Relaxed structures: P-3m1 Nd2O3(0001) on Pn-3m Ag2O(100)

5 cells of Nd2O3(0001) on 3 of Ag2O(100), with [1-100] along [011]; the film is strained by +4.5% and +0.5% in the plane and −3.6% along its normal. The learned potential PET-MAD placed the film on the substrate, for up to three pairs of terminations. DFT then relaxed up to 6 Å on each side of the interface, with the rest of the substrate held and the rest of the film rigid, and the same atoms of each slab alone.

The interface (60 Ag, 40 Nd and 90 O atoms), relaxed in r2SCAN+rVV10:
190
Lattice="4.7286 4.7286 0 -9.4571 4.7286 0 0 0 60.48" pbc="T T F"
Ag -1.149 1.167 7.638
Ag -5.878 5.896 7.638
Ag -1.149 5.896 7.638
O -2.673 2.689 7.865
O 2.056 2.689 7.865
O -2.673 7.417 7.865
Ag 1.121 1.397 9.136
Ag -6.111 3.624 9.136
Ag -1.382 3.624 9.136
Ag 3.346 3.624 9.136
Ag -3.608 6.126 9.136
Ag 1.121 6.126 9.136
O 0.004 0.011 10.225
O -4.724 4.739 10.225
O 0.004 4.739 10.225
Ag -3.551 3.559 11.44
Ag 1.177 3.559 11.44
Ag -3.551 8.288 11.44
Ag -1.169 1.176 11.456
Ag -5.897 5.904 11.456
Ag -1.169 5.904 11.456
O -2.364 2.364 12.635
O 2.364 2.364 12.635
O -2.364 7.093 12.635
Ag 1.182 1.182 13.817
Ag -5.911 3.546 13.817
Ag -1.182 3.546 13.817
Ag 3.546 3.546 13.817
Ag -3.546 5.911 13.817
Ag 1.182 5.911 13.817
O 0 0 14.999
O -4.729 4.729 14.999
O 0 4.729 14.999
Ag -1.182 1.182 16.181
Ag -3.546 3.546 16.181
Ag 1.182 3.546 16.181
Ag -5.911 5.911 16.181
Ag -1.182 5.911 16.181
Ag -3.546 8.275 16.181
O -2.364 2.364 17.363
O 2.364 2.364 17.363
O -2.364 7.093 17.363
Ag 1.182 1.182 18.545
Ag -5.911 3.546 18.545
Ag -1.182 3.546 18.545
Ag 3.546 3.546 18.545
Ag -3.546 5.911 18.545
Ag 1.182 5.911 18.545
O 0 0 19.727
O -4.729 4.729 19.727
O 0 4.729 19.727
Ag -1.182 1.182 20.91
Ag -3.546 3.546 20.91
Ag 1.182 3.546 20.91
Ag -5.911 5.911 20.91
Ag -1.182 5.911 20.91
Ag -3.546 8.275 20.91
O -2.364 2.364 22.092
O 2.364 2.364 22.092
O -2.364 7.093 22.092
Ag 1.182 1.182 23.274
Ag -5.911 3.546 23.274
Ag -1.182 3.546 23.274
Ag 3.546 3.546 23.274
Ag -3.546 5.911 23.274
Ag 1.182 5.911 23.274
O 0 0 24.456
O -4.729 4.729 24.456
O 0 4.729 24.456
Ag -5.912 6.044 25.518
Ag -3.442 3.567 25.582
Ag 1.292 3.597 25.633
Ag -1.402 5.758 25.62
Ag -3.662 8.094 25.596
Ag -1.143 1.244 25.659
O -2.768 6.721 26.842
O -2.294 2.449 26.857
O -6.859 7.261 26.874
Ag -5.868 3.633 27.029
Ag 0.688 6.22 27.689
Ag -5.441 8.634 27.872
Ag -7.998 5.759 27.996
Ag -4.417 5.845 28.032
Ag -1.311 3.937 28.056
Ag 1.388 3.742 28.532
O -5.756 4.391 29.217
Ag -2.609 7.661 29.339
O 0.056 0.364 29.411
O -0.283 5.293 29.361
Ag -3.757 3.558 29.49
O -1.948 2.965 30.419
O -3.909 6.303 30.375
O 2.237 3.537 30.546
Nd 0.301 2.258 31.106
Nd 1.563 5.748 31.168
Nd -1.935 5.362 31.438
Nd -4.892 8.242 31.41
Nd -5.721 4.588 31.629
O -0.272 7.004 31.746
O -7.985 5.188 31.847
O -1.255 0.806 32.504
O 0.015 4.212 32.476
O -3.494 4.384 32.871
O -5.832 6.698 32.892
O -2.565 7.589 33.045
Nd -1.311 3.26 34.322
Nd 2.529 4.149 34.337
Nd -7.803 5.112 34.287
Nd -0.359 7.138 34.266
Nd -3.994 6.191 34.351
O -2.908 1.623 34.841
O 0.889 2.566 34.852
O -5.68 4.517 34.926
O -1.761 5.423 34.944
O -4.771 8.422 34.947
O -1.229 3.292 36.703
O 2.554 4.238 36.703
O -7.849 5.183 36.703
O -4.066 6.129 36.703
O -0.284 7.075 36.703
Nd -2.835 1.686 37.291
Nd 0.948 2.632 37.291
Nd -5.672 4.523 37.291
Nd -1.889 5.469 37.291
Nd -4.726 8.306 37.291
O -0.608 1.074 38.706
O -3.445 3.911 38.706
O 0.338 4.856 38.706
O -6.282 6.748 38.706
O -2.499 7.694 38.706
Nd -1.214 3.306 40.121
Nd 2.569 4.252 40.121
Nd -7.834 5.197 40.121
Nd -4.051 6.143 40.121
Nd -0.269 7.089 40.121
O -2.821 1.699 40.711
O 0.961 2.644 40.711
O -5.659 4.536 40.711
O -1.876 5.482 40.711
O -4.713 8.319 40.711
O -1.229 3.292 42.473
O 2.554 4.238 42.473
O -7.849 5.183 42.473
O -4.066 6.129 42.473
O -0.284 7.075 42.473
Nd -2.835 1.686 43.061
Nd 0.948 2.632 43.061
Nd -5.672 4.523 43.061
Nd -1.889 5.469 43.061
Nd -4.726 8.306 43.061
O -0.608 1.074 44.477
O -3.445 3.911 44.477
O 0.338 4.856 44.477
O -6.282 6.748 44.477
O -2.499 7.694 44.477
Nd -1.214 3.306 45.892
Nd 2.569 4.252 45.892
Nd -7.834 5.197 45.892
Nd -4.051 6.143 45.892
Nd -0.269 7.089 45.892
O -2.821 1.699 46.482
O 0.961 2.644 46.482
O -5.659 4.536 46.482
O -1.876 5.482 46.482
O -4.713 8.319 46.482
O -1.208 3.311 48.303
O 2.575 4.257 48.303
O -7.828 5.202 48.303
O -4.045 6.148 48.303
O -0.262 7.094 48.303
Nd -2.818 1.703 48.953
Nd 0.965 2.649 48.953
Nd -5.655 4.54 48.953
Nd -1.872 5.486 48.953
Nd -4.709 8.323 48.953
O -0.56 1.113 50.44
O -3.398 3.95 50.44
O 0.385 4.896 50.44
O -6.235 6.787 50.44
O -2.452 7.733 50.44
Nd -4.906 2.454 51.977
Nd -1.123 3.399 51.977
Nd 2.66 4.345 51.977
Nd -7.743 5.291 51.977
Nd -3.96 6.236 51.977
O -2.729 1.789 52.592
O 1.054 2.735 52.592
O -5.566 4.626 52.592
O -1.784 5.572 52.592
O -4.621 8.409 52.592

The strained slab of P-3m1 Nd2O3(0001) alone (40 Nd and 60 O atoms), relaxed in r2SCAN+rVV10:
100
Lattice="4.7286 4.7286 0 -9.4571 4.7286 0 0 0 35.84" pbc="T T F"
O -1.297 3.185 7.188
O 2.491 4.125 7.209
O -4.132 6.019 7.199
O -0.342 6.963 7.2
O -7.912 5.076 7.27
Nd -2.895 1.572 7.785
Nd 0.86 2.534 7.792
Nd -5.726 4.396 7.793
Nd -1.957 5.359 7.783
Nd -4.803 8.177 7.788
O -3.461 3.863 9.246
O 0.324 4.788 9.242
O -0.65 1.057 9.258
O -6.258 6.718 9.275
O -2.484 7.609 9.257
Nd -1.208 3.265 10.68
Nd 2.582 4.218 10.678
Nd -7.817 5.17 10.675
Nd -4.04 6.111 10.678
Nd -0.267 7.051 10.68
O -2.818 1.664 11.278
O 0.975 2.61 11.274
O -5.649 4.502 11.274
O -1.864 5.443 11.28
O -4.691 8.298 11.272
O -1.191 3.285 13.043
O 2.592 4.231 13.043
O -7.811 5.177 13.043
O -4.028 6.123 13.043
O -0.245 7.068 13.043
Nd -2.796 1.679 13.632
Nd 0.986 2.625 13.632
Nd -5.634 4.517 13.632
Nd -1.851 5.462 13.632
Nd -4.688 8.3 13.632
O -0.57 1.067 15.047
O -3.407 3.904 15.047
O 0.376 4.85 15.047
O -6.244 6.741 15.047
O -2.461 7.687 15.047
Nd -1.176 3.299 16.462
Nd 2.607 4.245 16.462
Nd -7.796 5.191 16.462
Nd -4.013 6.137 16.462
Nd -0.23 7.082 16.462
O -2.783 1.692 17.052
O 1 2.638 17.052
O -5.62 4.529 17.052
O -1.837 5.475 17.052
O -4.675 8.312 17.052
O -1.191 3.285 18.814
O 2.592 4.231 18.814
O -7.811 5.177 18.814
O -4.028 6.123 18.814
O -0.245 7.068 18.814
Nd -2.796 1.679 19.402
Nd 0.986 2.625 19.402
Nd -5.634 4.517 19.402
Nd -1.851 5.462 19.402
Nd -4.688 8.3 19.402
O -0.57 1.067 20.818
O -3.407 3.904 20.818
O 0.376 4.85 20.818
O -6.244 6.741 20.818
O -2.461 7.687 20.818
Nd -1.176 3.299 22.233
Nd 2.607 4.245 22.233
Nd -7.796 5.191 22.233
Nd -4.013 6.137 22.233
Nd -0.23 7.082 22.233
O -2.783 1.692 22.823
O 1 2.638 22.823
O -5.62 4.529 22.823
O -1.837 5.475 22.823
O -4.675 8.312 22.823
O -1.17 3.304 24.644
O 2.613 4.25 24.644
O -7.79 5.196 24.644
O -4.007 6.142 24.644
O -0.224 7.087 24.644
Nd -2.779 1.697 25.294
Nd 1.004 2.643 25.294
Nd -5.617 4.534 25.294
Nd -1.834 5.48 25.294
Nd -4.671 8.317 25.294
O -0.522 1.107 26.781
O -3.359 3.944 26.781
O 0.424 4.889 26.781
O -6.196 6.781 26.781
O -2.414 7.727 26.781
Nd -4.868 2.447 28.318
Nd -1.085 3.393 28.318
Nd 2.698 4.338 28.318
Nd -7.705 5.284 28.318
Nd -3.922 6.23 28.318
O -2.691 1.783 28.933
O 1.092 2.728 28.933
O -5.528 4.62 28.933
O -1.745 5.566 28.933
O -4.582 8.403 28.933
